Relaxed point defects in Li3Mg5GeSb3 (R3m)

Each is one defect in a periodic cell, named by the atoms that it adds and removes. Nearby atoms may have rearranged, and its site needn't be the most stable one. Unless it was free, the lattice is the bulk crystal's, which may come from another functional.

One interstitial H atom (Ge7HLi21Mg35Sb21, charge +1), loosely relaxed in r2SCAN:
85
Lattice="-11.5782 -4.0108 0 -9.2626 8.0216 0 -2.3156 -1.3369 -15.2285" pbc="T T T"
H -3.162 -0.736 -13.541
Mg -20.764 1.281 -13.454
Mg -11.583 1.306 -13.451
Mg -9.234 -2.672 -13.443
Mg -13.875 -2.538 -13.426
Mg -16.216 1.322 -13.426
Mg -6.95 1.334 -13.432
Mg -14.005 5.249 -13.415
Ge -16.198 -1.349 -12.475
Ge -11.564 -1.319 -12.495
Ge -6.929 -1.334 -12.479
Ge -18.521 2.664 -12.495
Ge -13.916 2.65 -12.489
Ge -9.261 2.668 -12.499
Ge -11.491 6.615 -12.386
Mg -11.501 -3.94 -11.708
Mg -18.511 -0.005 -11.67
Mg -13.889 0.027 -11.652
Mg -9.248 0.014 -11.681
Mg -11.605 3.896 -11.709
Mg -16.234 3.997 -11.655
Mg -4.697 0.045 -11.611
Mg -16.214 -1.316 -9.751
Mg -11.592 -1.322 -9.769
Mg -6.979 -1.35 -9.755
Mg -18.547 2.658 -9.773
Mg -13.926 2.679 -9.762
Mg -9.267 2.68 -9.78
Mg -11.668 6.735 -9.649
Sb -11.609 -4.013 -8.761
Sb -11.596 4.034 -8.765
Sb -13.901 0.01 -8.718
Sb -9.281 0.009 -8.731
Sb -4.684 0.025 -8.689
Sb -16.237 4.007 -8.72
Sb -6.959 4.013 -8.725
Li -9.282 -2.667 -7.763
Li -11.585 1.348 -7.761
Li -9.264 5.348 -7.768
Li -13.906 -2.649 -7.743
Li -16.219 1.341 -7.748
Li -6.982 1.356 -7.743
Li -13.926 5.348 -7.744
Mg -11.59 -4.016 -5.846
Mg -13.899 0.001 -5.825
Mg -9.27 -0.003 -5.836
Mg -4.639 0.001 -5.803
Mg -16.218 4.008 -5.825
Mg -11.586 4.013 -5.843
Mg -6.951 4.009 -5.832
Sb -13.891 -2.673 -4.882
Sb -9.272 -2.675 -4.899
Sb -16.212 1.338 -4.888
Sb -11.58 1.34 -4.895
Sb -6.954 1.339 -4.889
Sb -13.891 5.346 -4.886
Sb -9.267 5.349 -4.901
Li -11.574 -1.337 -3.907
Li -6.946 -1.336 -3.915
Li -18.527 2.674 -3.919
Li -13.891 2.674 -3.905
Li -9.264 2.674 -3.915
Li -4.631 2.677 -3.908
Li -11.57 6.685 -3.901
Mg -9.251 -2.675 -2.012
Mg -16.204 1.331 -2.006
Mg -11.58 1.33 -2.005
Mg -6.946 1.334 -2.01
Mg -2.32 1.335 -1.995
Mg -13.884 5.339 -1.999
Mg -9.265 5.333 -2.013
Sb -6.933 -1.338 -1.059
Sb -18.522 2.671 -1.06
Sb -9.262 2.667 -1.063
Sb -4.631 2.673 -1.05
Sb -11.57 -1.345 -1.037
Sb -13.889 2.666 -1.049
Sb -11.566 6.681 -1.027
Li -20.804 3.991 -0.089
Li -13.899 -0.003 -0.01
Li -9.234 -0.003 -0.026
Li -4.622 0.015 -0.015
Li -16.193 4.018 -0.019
Li -11.571 3.986 -0.017
Li -6.949 3.995 -0.022

One interstitial H atom (Ge7HLi21Mg35Sb21, atomic moments summing to 0.3 μB), relaxed in r2SCAN:
85
Lattice="-11.5782 -4.0108 0 -9.2626 8.0216 0 -2.3156 -1.3369 -15.2285" pbc="T T T"
Li -16.198 -1.353 -15.211
Li -6.924 -1.362 -15.211
Li -11.57 -1.338 -15.219
Li -23.121 2.67 -15.215
Li -18.505 2.659 -15.22
Li -13.885 2.656 -15.217
Li -9.25 2.659 -15.206
Mg -13.878 -2.682 -13.402
Mg -9.331 -2.703 -13.404
Mg -20.811 1.332 -13.402
Mg -16.201 1.317 -13.404
Mg -11.588 1.329 -13.405
Mg -6.95 1.336 -13.374
Mg -13.795 5.306 -13.378
Ge -16.213 -1.361 -12.477
Ge -7.011 -1.351 -12.486
Ge -11.607 -1.342 -12.479
Ge -18.501 2.664 -12.486
Ge -13.878 2.657 -12.485
Ge -9.252 2.669 -12.475
Ge -11.504 6.671 -12.487
H -5.269 -1.822 -11.761
Mg -11.557 -4.028 -11.682
Mg -18.516 -0.006 -11.68
Mg -13.897 -0.012 -11.685
Mg -9.334 0.012 -11.676
Mg -4.543 -0.001 -11.672
Mg -16.201 3.974 -11.704
Mg -11.539 3.997 -11.673
Mg -11.597 -1.353 -9.766
Mg -16.213 -1.343 -9.764
Mg -6.965 -1.334 -9.753
Mg -18.52 2.669 -9.771
Mg -13.886 2.672 -9.776
Mg -9.254 2.668 -9.763
Mg -11.574 6.666 -9.774
Sb -11.575 -4.022 -8.719
Sb -13.896 -0.001 -8.718
Sb -9.275 -0.007 -8.717
Sb -4.631 -0.005 -8.725
Sb -16.203 4.01 -8.732
Sb -11.572 4.001 -8.716
Sb -6.943 4.008 -8.715
Li -13.89 -2.679 -7.759
Li -9.259 -2.683 -7.756
Li -16.201 1.336 -7.755
Li -11.579 1.332 -7.754
Li -6.942 1.335 -7.756
Li -13.884 5.344 -7.765
Li -9.255 5.342 -7.753
Mg -11.574 -4.023 -5.831
Mg -13.891 -0.011 -5.832
Mg -9.261 -0.012 -5.828
Mg -4.627 -0.009 -5.836
Mg -16.203 4 -5.837
Mg -11.575 3.999 -5.83
Mg -6.944 4.001 -5.828
Sb -13.887 -2.683 -4.879
Sb -9.253 -2.685 -4.878
Sb -16.203 1.328 -4.879
Sb -11.572 1.329 -4.878
Sb -6.939 1.327 -4.879
Sb -13.884 5.342 -4.881
Sb -9.26 5.339 -4.876
Li -11.566 -1.346 -3.892
Li -6.935 -1.346 -3.892
Li -18.514 2.663 -3.891
Li -13.885 2.666 -3.892
Li -9.252 2.665 -3.89
Li -4.621 2.663 -3.886
Li -11.567 6.679 -3.888
Mg -9.25 -2.693 -1.986
Mg -16.201 1.315 -1.986
Mg -11.569 1.321 -1.987
Mg -6.936 1.321 -1.981
Mg -2.307 1.326 -1.983
Mg -13.884 5.333 -1.984
Mg -9.252 5.335 -1.983
Sb -6.936 -1.352 -1.036
Sb -11.566 -1.348 -1.037
Sb -18.508 2.657 -1.039
Sb -13.88 2.657 -1.038
Sb -9.251 2.664 -1.038
Sb -4.62 2.656 -1.024
Sb -11.564 6.677 -1.019

One interstitial H atom (Ge16HLi48Mg80Sb48, charge -1), relaxed in r2SCAN:
193
Lattice="-18.5251 0 0 -9.2626 -16.0432 0 -9.2626 5.3477 15.2285" pbc="T T T"
Li -25.48 -12.052 0.044
Li -20.829 -12.054 0.043
Li -16.201 -12.043 0.016
Li -11.583 -12.044 0.016
Li -23.157 -8.047 0.036
Li -18.534 -8.038 0.03
Li -13.894 -8.03 0.021
Li -9.255 -8.037 0.028
Li -20.844 -4.026 0.024
Li -16.211 -4.017 0.023
Li -11.575 -4.017 0.022
Li -6.941 -4.027 0.023
Li -18.524 -0.008 0.02
Li -13.891 0.003 0.045
Li -9.257 -0.009 0.018
Li -4.628 -0.014 0.021
Mg -18.486 -13.352 1.823
Mg -13.892 -13.369 1.841
Mg -9.297 -13.353 1.824
Mg -16.202 -9.361 1.835
Mg -11.587 -9.361 1.834
Mg -18.524 -5.36 1.843
Mg -13.894 -5.352 1.838
Mg -9.264 -5.359 1.842
Mg -4.631 -5.387 1.843
Mg -16.202 -1.334 1.84
Mg -11.582 -1.337 1.838
Mg -6.947 -1.346 1.835
Mg -2.31 -1.345 1.836
Mg -20.848 -9.404 1.859
Mg -6.946 -9.401 1.858
Mg -23.152 -13.365 2.041
Ge -25.611 -12.012 2.713
Ge -20.704 -12.017 2.713
Ge -16.179 -12.037 2.749
Ge -11.609 -12.037 2.75
Ge -18.528 -0.001 2.745
Ge -13.891 -0.042 2.747
Ge -9.255 -0.003 2.745
Ge -4.63 -0.011 2.748
Ge -23.157 -8.075 2.764
Ge -18.518 -8.014 2.754
Ge -13.894 -8.021 2.755
Ge -9.271 -8.013 2.753
Ge -20.841 -4.022 2.751
Ge -16.21 -4.013 2.752
Ge -11.576 -4.013 2.751
Ge -6.944 -4.022 2.751
Mg -25.455 -14.67 3.541
Mg -20.845 -14.677 3.539
Mg -16.203 -14.714 3.541
Mg -11.58 -14.714 3.541
Mg -18.492 -10.702 3.522
Mg -13.895 -10.712 3.546
Mg -9.3 -10.701 3.521
Mg -20.85 -6.71 3.54
Mg -16.215 -6.686 3.549
Mg -11.574 -6.686 3.549
Mg -6.939 -6.71 3.541
Mg -18.526 -2.674 3.538
Mg -13.893 -2.675 3.541
Mg -9.259 -2.676 3.539
Mg -4.63 -2.689 3.536
Mg -23.161 -10.929 3.607
H -23.165 -12.948 4.047
Mg -25.426 -12.062 5.407
Mg -20.887 -12.063 5.408
Mg -18.52 -0.004 5.447
Mg -13.891 0.02 5.438
Mg -9.261 -0.005 5.448
Mg -16.208 -12.035 5.459
Mg -11.58 -12.035 5.459
Mg -23.156 -8.053 5.452
Mg -18.521 -8.037 5.459
Mg -13.894 -8.029 5.463
Mg -9.267 -8.036 5.459
Mg -20.835 -4.025 5.456
Mg -16.204 -4.017 5.459
Mg -11.581 -4.017 5.459
Mg -6.948 -4.025 5.456
Mg -4.628 -0.012 5.455
Sb -27.782 -10.711 6.503
Sb -23.156 -10.685 6.539
Sb -18.532 -10.712 6.503
Sb -13.895 -10.698 6.519
Sb -25.474 -6.693 6.511
Sb -20.838 -6.693 6.51
Sb -16.207 -6.691 6.518
Sb -11.581 -6.69 6.518
Sb -23.155 -2.684 6.509
Sb -18.522 -2.678 6.508
Sb -13.893 -2.674 6.511
Sb -9.263 -2.678 6.509
Sb -20.84 1.33 6.508
Sb -16.212 1.329 6.505
Sb -11.573 1.328 6.505
Sb -6.943 1.33 6.508
Li -23.154 -13.369 7.44
Li -27.777 -13.377 7.461
Li -18.53 -13.377 7.461
Li -13.891 -13.378 7.471
Li -25.474 -9.377 7.466
Li -20.838 -9.376 7.466
Li -16.217 -9.374 7.475
Li -11.57 -9.374 7.475
Li -23.155 -5.366 7.468
Li -18.523 -5.359 7.471
Li -13.893 -5.353 7.479
Li -9.263 -5.359 7.472
Li -20.836 -1.347 7.468
Li -16.203 -1.34 7.464
Li -11.581 -1.341 7.465
Li -6.946 -1.347 7.469
Mg -27.792 -10.702 9.385
Mg -23.155 -10.704 9.403
Mg -18.518 -10.702 9.385
Mg -13.893 -10.696 9.402
Mg -25.474 -6.695 9.396
Mg -20.837 -6.695 9.396
Mg -16.204 -6.695 9.403
Mg -11.583 -6.695 9.404
Mg -23.155 -2.683 9.396
Mg -18.52 -2.683 9.395
Mg -13.892 -2.687 9.395
Mg -9.264 -2.683 9.396
Mg -20.838 1.333 9.396
Mg -16.204 1.333 9.389
Mg -11.578 1.332 9.389
Mg -6.946 1.333 9.396
Sb -16.206 -1.341 10.349
Sb -18.521 2.669 10.35
Sb -30.105 -9.363 10.365
Sb -25.474 -9.368 10.351
Sb -20.837 -9.368 10.35
Sb -16.207 -9.363 10.366
Sb -27.79 -5.354 10.354
Sb -23.156 -5.355 10.353
Sb -18.522 -5.354 10.354
Sb -13.894 -5.356 10.368
Sb -25.472 -1.342 10.352
Sb -20.838 -1.341 10.352
Sb -11.579 -1.341 10.351
Sb -23.155 2.671 10.354
Sb -13.892 2.665 10.352
Sb -9.263 2.669 10.351
Li -30.098 -12.038 11.344
Li -25.469 -12.045 11.337
Li -20.839 -12.044 11.338
Li -16.211 -12.038 11.344
Li -27.785 -8.038 11.341
Li -23.154 -8.035 11.338
Li -18.525 -8.037 11.342
Li -25.474 -4.022 11.34
Li -20.837 -4.022 11.34
Li -16.205 -4.02 11.349
Li -23.155 -0.006 11.34
Li -18.519 -0.008 11.339
Li -13.892 -0.009 11.341
Li -9.265 -0.007 11.34
Li -13.893 -8.031 11.381
Li -11.582 -4.02 11.35
Mg -25.468 -9.374 13.241
Mg -20.841 -9.373 13.24
Mg -23.156 -5.36 13.247
Mg -16.207 -1.351 13.248
Mg -11.579 -1.352 13.249
Mg -25.474 -1.344 13.249
Mg -20.838 -1.344 13.249
Mg -18.522 2.666 13.246
Mg -13.89 2.658 13.245
Mg -9.26 2.666 13.247
Mg -30.118 -9.355 13.266
Mg -16.193 -9.355 13.266
Mg -27.793 -5.361 13.253
Mg -18.519 -5.362 13.253
Mg -13.894 -5.375 13.271
Mg -23.155 2.673 13.252
Sb -27.777 -8.037 14.186
Sb -23.155 -8.034 14.196
Sb -18.534 -8.038 14.187
Sb -30.106 -4.021 14.205
Sb -25.473 -4.018 14.199
Sb -20.84 -4.018 14.198
Sb -16.209 -4.019 14.204
Sb -27.79 -0.007 14.2
Sb -23.156 -0.004 14.199
Sb -18.523 -0.007 14.199
Sb -13.893 -0.013 14.201
Sb -25.473 4.007 14.2
Sb -20.837 4.007 14.199
Sb -16.203 3.998 14.198
Sb -11.578 4 14.198
Sb -32.419 -8.027 14.273

One Li vacancy (Ge7Li20Mg35Sb21), relaxed in r2SCAN:
83
Lattice="11.5782 4.0108 0 -13.8938 -16.0432 0 9.2626 2.6739 -15.2285" pbc="T T T"
Li -4.632 -13.368 -15.225
Li 2.316 -9.361 -15.226
Li 6.949 -1.334 -15.226
Mg -0.004 -10.697 -13.414
Mg 2.322 -6.689 -13.431
Mg 6.945 -6.682 -13.422
Mg 4.634 -2.671 -13.422
Mg 9.266 -2.672 -13.422
Mg 11.573 1.335 -13.431
Mg 18.529 5.351 -13.408
Ge -2.318 -9.358 -12.478
Ge 2.32 -9.362 -12.475
Ge 4.635 -5.338 -12.493
Ge 6.949 -1.332 -12.474
Ge 11.588 -1.347 -12.498
Ge 9.259 2.673 -12.473
Ge 13.88 2.669 -12.494
Mg -2.334 -12.043 -11.655
Mg 0.015 -8.031 -11.658
Mg 2.314 -4.013 -11.669
Mg 6.947 -3.994 -11.655
Mg 4.629 -8.01 -11.645
Mg 9.275 -0.006 -11.647
Mg 16.199 4.002 -11.649
Mg -2.317 -9.358 -9.751
Mg 0.001 -5.357 -9.759
Mg 4.639 -5.345 -9.756
Mg 13.886 2.677 -9.758
Mg 2.369 -9.393 -9.718
Mg 6.951 -1.274 -9.718
Mg 9.208 2.645 -9.717
Sb -2.34 -12.036 -8.723
Sb 0.016 -8.042 -8.726
Sb 4.63 -7.992 -8.737
Sb 2.316 -4.012 -8.728
Sb 6.956 -3.987 -8.723
Sb 4.605 -0.018 -8.741
Sb 9.292 -0.015 -8.74
Li -4.654 -10.686 -7.768
Li 0.004 -10.72 -7.77
Li 2.332 -6.687 -7.77
Li 4.624 -2.659 -7.771
Li 9.282 -2.659 -7.769
Li 11.569 1.323 -7.77
Mg -6.946 -12.114 -5.888
Mg 4.703 0.042 -5.89
Mg 9.191 0.042 -5.89
Mg -2.316 -12.032 -5.835
Mg 0 -8.022 -5.836
Mg 2.315 -4.011 -5.838
Mg 6.947 -4.01 -5.835
Sb -4.642 -10.706 -4.902
Sb 0.016 -10.7 -4.903
Sb -2.319 -6.668 -4.902
Sb 2.328 -6.694 -4.902
Sb -0.015 -2.68 -4.903
Sb 4.633 -2.657 -4.904
Sb 6.947 1.338 -4.823
Li -9.244 -13.38 -3.9
Li -2.315 -9.358 -3.929
Li 4.633 -5.353 -3.932
Li -0.005 -5.346 -3.93
Li 2.318 -1.333 -3.932
Li 6.946 -1.313 -3.902
Li 9.244 2.663 -3.899
Mg -11.576 -14.705 -2.017
Mg -4.629 -10.699 -2.017
Mg -2.317 -6.682 -2.017
Mg 2.316 -6.688 -2.017
Mg -0.005 -2.673 -2.018
Mg 4.634 -2.672 -2.019
Mg 6.948 1.341 -1.99
Sb -6.944 -9.361 -1.06
Sb -2.315 -9.358 -1.055
Sb 0 -5.348 -1.054
Sb 2.313 -1.339 -1.06
Sb -9.271 -13.365 -1.033
Sb 6.947 -1.342 -1.039
Sb 9.27 2.679 -1.031
Li -4.631 -8.017 -0.007
Li -0.002 -8.02 0
Li 2.32 -4.014 -0.014
Li 4.625 -0.002 -0.007

Na in place of one Mg atom (Ge16Li48Mg79NaSb48, charge -1), relaxed in r2SCAN:
192
Lattice="-18.5251 0 0 -9.2626 -16.0432 0 -9.2626 5.3477 15.2285" pbc="T T T"
Li -25.47 -12.026 0.006
Li -20.841 -12.033 0.004
Li -16.211 -12.034 0.004
Li -11.58 -12.028 0.006
Li -18.524 -8.024 0.004
Li -13.883 -8.018 0.008
Li -9.263 -7.986 0.01
Li -4.641 -8.016 0.008
Li -20.845 -4.016 0.006
Li -16.205 -4.017 0.007
Li -11.547 -4.03 0.012
Li -6.98 -4.03 0.013
Li -18.526 -0.001 0.004
Li -13.889 -0.002 0.007
Li -9.264 -0.013 0.009
Li -4.639 -0.003 0.007
Mg -23.165 -13.372 1.827
Mg -18.526 -13.377 1.818
Mg -13.886 -13.372 1.827
Mg -9.263 -13.367 1.821
Mg -20.849 -9.352 1.818
Mg -16.202 -9.353 1.818
Mg -11.548 -9.361 1.83
Mg -6.977 -9.359 1.83
Mg -18.525 -5.337 1.826
Mg -13.883 -5.319 1.831
Na -9.263 -5.346 1.754
Mg -4.642 -5.318 1.831
Mg -11.598 -1.358 1.831
Mg -6.931 -1.357 1.831
Mg -16.211 -1.335 1.821
Mg -2.316 -1.334 1.822
Ge -25.468 -12.038 2.737
Ge -20.841 -12.029 2.734
Ge -16.21 -12.029 2.734
Ge -11.582 -12.038 2.736
Ge -23.161 -8.014 2.73
Ge -18.525 -8.018 2.734
Ge -13.89 -8.014 2.73
Ge -20.828 -4.005 2.737
Ge -16.223 -4.005 2.737
Ge -18.526 0.004 2.735
Ge -13.903 0.014 2.737
Ge -9.264 -0.002 2.732
Ge -4.624 0.014 2.738
Ge -9.263 -8.116 2.768
Ge -11.663 -3.958 2.767
Ge -6.863 -3.958 2.768
Mg -25.468 -14.698 3.527
Mg -20.841 -14.71 3.521
Mg -16.212 -14.71 3.522
Mg -11.584 -14.699 3.527
Mg -23.162 -10.686 3.52
Mg -18.526 -10.692 3.52
Mg -13.888 -10.686 3.52
Mg -9.262 -10.706 3.547
Mg -20.848 -6.679 3.521
Mg -16.203 -6.68 3.521
Mg -11.54 -6.66 3.497
Mg -6.985 -6.658 3.497
Mg -18.526 -2.676 3.527
Mg -13.908 -2.663 3.547
Mg -9.265 -2.715 3.497
Mg -4.62 -2.663 3.547
Mg -25.473 -12.032 5.444
Mg -20.843 -12.031 5.439
Mg -16.207 -12.031 5.439
Mg -11.576 -12.032 5.444
Mg -23.169 -8.01 5.431
Mg -18.524 -8.017 5.439
Mg -13.879 -8.012 5.431
Mg -9.262 -8.05 5.437
Mg -20.839 -4.006 5.445
Mg -16.212 -4.007 5.445
Mg -11.607 -3.993 5.437
Mg -6.92 -3.992 5.437
Mg -18.525 0.003 5.441
Mg -13.898 0.003 5.445
Mg -9.264 -0.013 5.432
Mg -4.628 0.004 5.445
Sb -27.787 -10.708 6.518
Sb -23.158 -10.688 6.491
Sb -18.525 -10.692 6.491
Sb -13.892 -10.69 6.491
Sb -25.478 -6.676 6.488
Sb -20.843 -6.681 6.492
Sb -16.205 -6.682 6.491
Sb -11.572 -6.677 6.488
Sb -23.142 -2.662 6.518
Sb -18.526 -2.668 6.495
Sb -13.911 -2.662 6.518
Sb -9.264 -2.679 6.486
Sb -20.839 1.34 6.495
Sb -16.212 1.341 6.495
Sb -11.578 1.338 6.492
Sb -6.95 1.338 6.492
Li -9.262 -5.348 7.443
Li -27.787 -13.37 7.462
Li -23.157 -13.368 7.457
Li -18.526 -13.373 7.454
Li -13.894 -13.37 7.456
Li -25.475 -9.354 7.455
Li -20.843 -9.357 7.454
Li -16.205 -9.358 7.453
Li -11.573 -9.355 7.455
Li -23.161 -5.346 7.455
Li -18.524 -5.348 7.456
Li -13.888 -5.347 7.455
Li -20.839 -1.336 7.461
Li -16.211 -1.335 7.461
Li -11.577 -1.343 7.455
Li -6.949 -1.343 7.455
Mg -27.787 -10.698 9.382
Mg -23.16 -10.695 9.381
Mg -18.525 -10.696 9.381
Mg -13.89 -10.696 9.38
Mg -25.474 -6.684 9.372
Mg -20.843 -6.682 9.381
Mg -16.207 -6.682 9.381
Mg -11.576 -6.684 9.372
Mg -23.155 -2.673 9.382
Mg -18.525 -2.673 9.382
Mg -13.896 -2.672 9.382
Mg -9.263 -2.677 9.372
Mg -20.84 1.336 9.382
Mg -16.211 1.337 9.382
Mg -11.58 1.334 9.382
Mg -6.946 1.333 9.381
Sb -30.103 -9.355 10.338
Sb -25.473 -9.354 10.338
Sb -20.842 -9.356 10.337
Sb -16.208 -9.357 10.336
Sb -27.788 -5.346 10.336
Sb -23.16 -5.348 10.338
Sb -18.525 -5.346 10.337
Sb -13.891 -5.347 10.338
Sb -25.475 -1.337 10.338
Sb -20.848 -1.339 10.319
Sb -16.203 -1.338 10.319
Sb -11.576 -1.337 10.339
Sb -23.156 2.675 10.338
Sb -18.526 2.683 10.32
Sb -13.895 2.676 10.339
Sb -9.263 2.674 10.337
Li -30.1 -12.034 11.327
Li -25.477 -12.034 11.327
Li -20.843 -12.035 11.327
Li -16.207 -12.036 11.326
Li -27.788 -8.021 11.325
Li -23.161 -8.021 11.327
Li -18.525 -8.021 11.326
Li -13.889 -8.021 11.327
Li -25.474 -4.014 11.324
Li -20.842 -4.01 11.326
Li -16.207 -4.009 11.326
Li -11.576 -4.014 11.325
Li -23.154 -0.005 11.326
Li -18.525 -0.001 11.284
Li -13.896 -0.004 11.327
Li -9.262 -0.007 11.327
Mg -30.104 -9.362 13.234
Mg -25.473 -9.362 13.234
Mg -20.843 -9.357 13.235
Mg -16.208 -9.357 13.235
Mg -27.788 -5.347 13.23
Mg -23.153 -5.346 13.234
Mg -18.524 -5.337 13.238
Mg -13.897 -5.345 13.233
Mg -25.469 -1.335 13.234
Mg -20.83 -1.33 13.207
Mg -16.221 -1.329 13.208
Mg -11.582 -1.334 13.234
Mg -23.149 2.668 13.239
Mg -18.526 2.662 13.209
Mg -13.904 2.67 13.239
Mg -9.263 2.672 13.235
Sb -18.526 0.002 14.046
Sb -32.418 -8.019 14.187
Sb -27.789 -8.019 14.183
Sb -23.159 -8.019 14.187
Sb -18.525 -8.017 14.185
Sb -30.104 -4.008 14.184
Sb -25.472 -4.009 14.183
Sb -20.843 -4.005 14.184
Sb -16.207 -4.004 14.184
Sb -27.788 0 14.187
Sb -23.154 -0.003 14.185
Sb -13.898 0 14.185
Sb -25.471 4.012 14.184
Sb -20.839 4.012 14.185
Sb -16.215 4.013 14.185
Sb -11.582 4.012 14.185

One Mg vacancy (Ge7Li21Mg34Sb21), relaxed in r2SCAN:
83
Lattice="11.5782 4.0108 0 -13.8938 -16.0432 0 9.2626 2.6739 -15.2285" pbc="T T T"
Li 6.899 -9.371 -15.203
Li 2.314 -9.315 -15.219
Li 9.299 -5.378 -15.207
Li 4.641 -5.299 -15.204
Li 6.99 -1.356 -15.221
Li 13.864 2.655 -15.222
Mg 6.944 -6.681 -13.405
Mg 2.324 -6.64 -13.436
Mg 9.286 -2.706 -13.441
Mg 11.527 1.332 -13.438
Mg 0.172 -10.8 -13.309
Mg 4.637 -2.445 -13.303
Mg 18.303 5.225 -13.295
Ge -2.281 -9.397 -12.49
Ge 2.31 -9.237 -12.529
Ge 4.65 -5.302 -12.487
Ge 7.057 -1.401 -12.531
Ge 11.586 -1.329 -12.496
Ge 13.795 2.615 -12.526
Ge 9.213 2.663 -12.488
Mg -2.311 -12.067 -11.688
Mg 0.027 -8.024 -11.691
Mg 4.606 -8.007 -11.693
Mg 2.317 -3.99 -11.69
Mg 6.991 -4 -11.69
Mg 9.257 -0.023 -11.693
Mg 2.316 -9.479 -9.854
Mg 6.836 -1.279 -9.858
Mg -2.314 -9.365 -9.763
Mg 0.002 -5.348 -9.761
Mg 4.638 -5.346 -9.761
Mg 9.257 2.672 -9.761
Mg 13.993 2.732 -9.847
Sb -2.297 -12.043 -8.734
Sb 0.015 -8.035 -8.74
Sb 4.615 -8.038 -8.738
Sb 2.321 -3.993 -8.736
Sb 6.945 -3.991 -8.735
Sb 4.628 0.001 -8.673
Sb 9.241 -0.012 -8.742
Li -4.63 -10.698 -7.785
Li 0.029 -10.711 -7.759
Li 2.32 -6.696 -7.791
Li 9.256 -2.676 -7.788
Li 4.636 -2.641 -7.761
Li 6.921 1.317 -7.762
Li 11.581 1.338 -7.79
Mg -6.941 -12.039 -5.85
Mg 9.257 0.001 -5.851
Mg -2.313 -12.03 -5.845
Mg 0 -8.025 -5.849
Mg 2.322 -4.01 -5.845
Mg 6.946 -4.008 -5.846
Mg 4.632 0.006 -5.844
Sb -4.629 -10.697 -4.889
Sb -0.005 -10.689 -4.87
Sb -2.317 -6.683 -4.89
Sb 2.323 -6.691 -4.901
Sb -0.005 -2.676 -4.899
Sb 4.635 -2.672 -4.878
Sb 6.955 1.34 -4.872
Li -9.256 -13.378 -3.891
Li -2.317 -9.356 -3.899
Li 0.009 -5.356 -3.921
Li 4.635 -5.339 -3.914
Li 2.309 -1.337 -3.916
Li 6.95 -1.326 -3.889
Li 9.256 2.672 -3.886
Mg -11.577 -14.695 -1.984
Mg -4.63 -10.703 -1.988
Mg -2.322 -6.679 -1.991
Mg 2.336 -6.701 -2.009
Mg -0.025 -2.679 -2.004
Mg 4.64 -2.65 -1.997
Mg 6.952 1.342 -1.981
Sb -6.937 -9.335 -1.068
Sb 0.022 -5.367 -1.075
Sb 2.292 -1.339 -1.068
Sb -9.249 -13.376 -1.006
Sb -2.319 -9.355 -1.035
Sb 6.953 -1.32 -1.001
Sb 9.253 2.67 -0.996
Li 2.318 -4.009 -0.026
